Relaxed crystal structures

GdRu2CP (Cmcm), relaxed in r2SCAN:
{"group": "Cmcm", "cell": {"a": 3.809, "b": 10.951, "c": 7.056}, "sites": [["Gd", "4c", 0, 0.4548, 0.25], ["Ru", "8f", 0, 0.166, 0.0539], ["C", "4a", 0, 0, 0], ["P", "4c", 0, 0.7304, 0.25]]}

GdB2C2 (P4/mbm), relaxed in r2SCAN:
{"group": "P4/mbm", "cell": {"a": 5.348, "c": 3.659}, "sites": [["Gd", "2a", 0, 0, 0], ["B", "4h", 0.3631, 0.8631, 0.5], ["C", "4h", 0.1618, 0.6618, 0.5]]}

GdWC2 (Pnma), relaxed in r2SCAN:
{"group": "Pnma", "cell": {"a": 5.753, "b": 3.415, "c": 10.807}, "sites": [["Gd", "4c", 0.0856, 0.25, 0.1374], ["W", "4c", 0.4057, 0.25, 0.8889], ["C", "4c", 0.1599, 0.25, 0.7524], ["C", "4c", 0.7155, 0.25, 0.0198]]}

GdCr2Si2C (P4/mmm), relaxed in r2SCAN:
{"group": "P4/mmm", "cell": {"a": 3.955, "c": 5.383}, "sites": [["Gd", "1a", 0, 0, 0], ["Cr", "2e", 0, 0.5, 0.5], ["Si", "2h", 0.5, 0.5, 0.2226], ["C", "1b", 0, 0, 0.5]]}

GdTa4C5 (I4/m), relaxed in r2SCAN:
{"group": "I4/m", "cell": {"a": 7.218, "c": 4.571}, "sites": [["Gd", "2a", 0, 0, 0], ["Ta", "8h", 0.1985, 0.398, 0], ["C", "2b", 0, 0, 0.5], ["C", "8h", 0.3132, 0.1021, 0]]}

GdTa4C5 (C2/m), relaxed in r2SCAN:
{"group": "C2/m", "cell": {"a": 10.735, "b": 3.21, "c": 7.98, "beta": 119.62}, "sites": [["Gd", "2a", 0, 0, 0], ["Ta", "4i", 0.1967, 0, 0.789], ["Ta", "4i", 0.4008, 0, 0.5984], ["C", "2c", 0, 0, 0.5], ["C", "4i", 0.2065, 0, 0.3159], ["C", "4i", 0.3887, 0, 0.112]]}

GdHfTa3C5 (Cm), relaxed in r2SCAN:
{"group": "Cm", "cell": {"a": 10.859, "b": 3.235, "c": 8.004, "beta": 119.67}, "sites": [["Gd", "2a", 0, 0, 0], ["Ta", "2a", 0.1993, 0, 0.7949], ["Ta", "2a", 0.8027, 0, 0.2063], ["Hf", "2a", 0.4031, 0, 0.5997], ["Ta", "2a", 0.6019, 0, 0.4016], ["C", "2a", 0.0044, 0, 0.4984], ["C", "2a", 0.2061, 0, 0.311], ["C", "2a", 0.7898, 0, 0.686], ["C", "2a", 0.3909, 0, 0.1118], ["C", "2a", 0.6157, 0, 0.8951]]}

GdAl3C3 (P63/mmc), relaxed in r2SCAN:
{"group": "P6_3/mmc", "cell": {"a": 3.433, "c": 17.386}, "sites": [["Gd", "2a", 0, 0, 0], ["Al", "4f", "1/3", "2/3", 0.135], ["Al", "2d", "1/3", "2/3", 0.75], ["C", "4f", "1/3", "2/3", 0.5949], ["C", "2c", "1/3", "2/3", 0.25]]}

GdHfTa3C5 (R3m), relaxed in r2SCAN:
{"group": "R3m", "cell": {"a": 3.231, "c": 40.542}, "sites": [["Gd", "3a", 0, 0, 0], ["Ta", "3a", 0, 0, 0.2003], ["Ta", "3a", 0, 0, 0.4034], ["Ta", "3a", 0, 0, 0.5966], ["Hf", "3a", 0, 0, 0.802], ["C", "3a", 0, 0, 0.1022], ["C", "3a", 0, 0, 0.2926], ["C", "3a", 0, 0, 0.5025], ["C", "3a", 0, 0, 0.7076], ["C", "3a", 0, 0, 0.898]]}
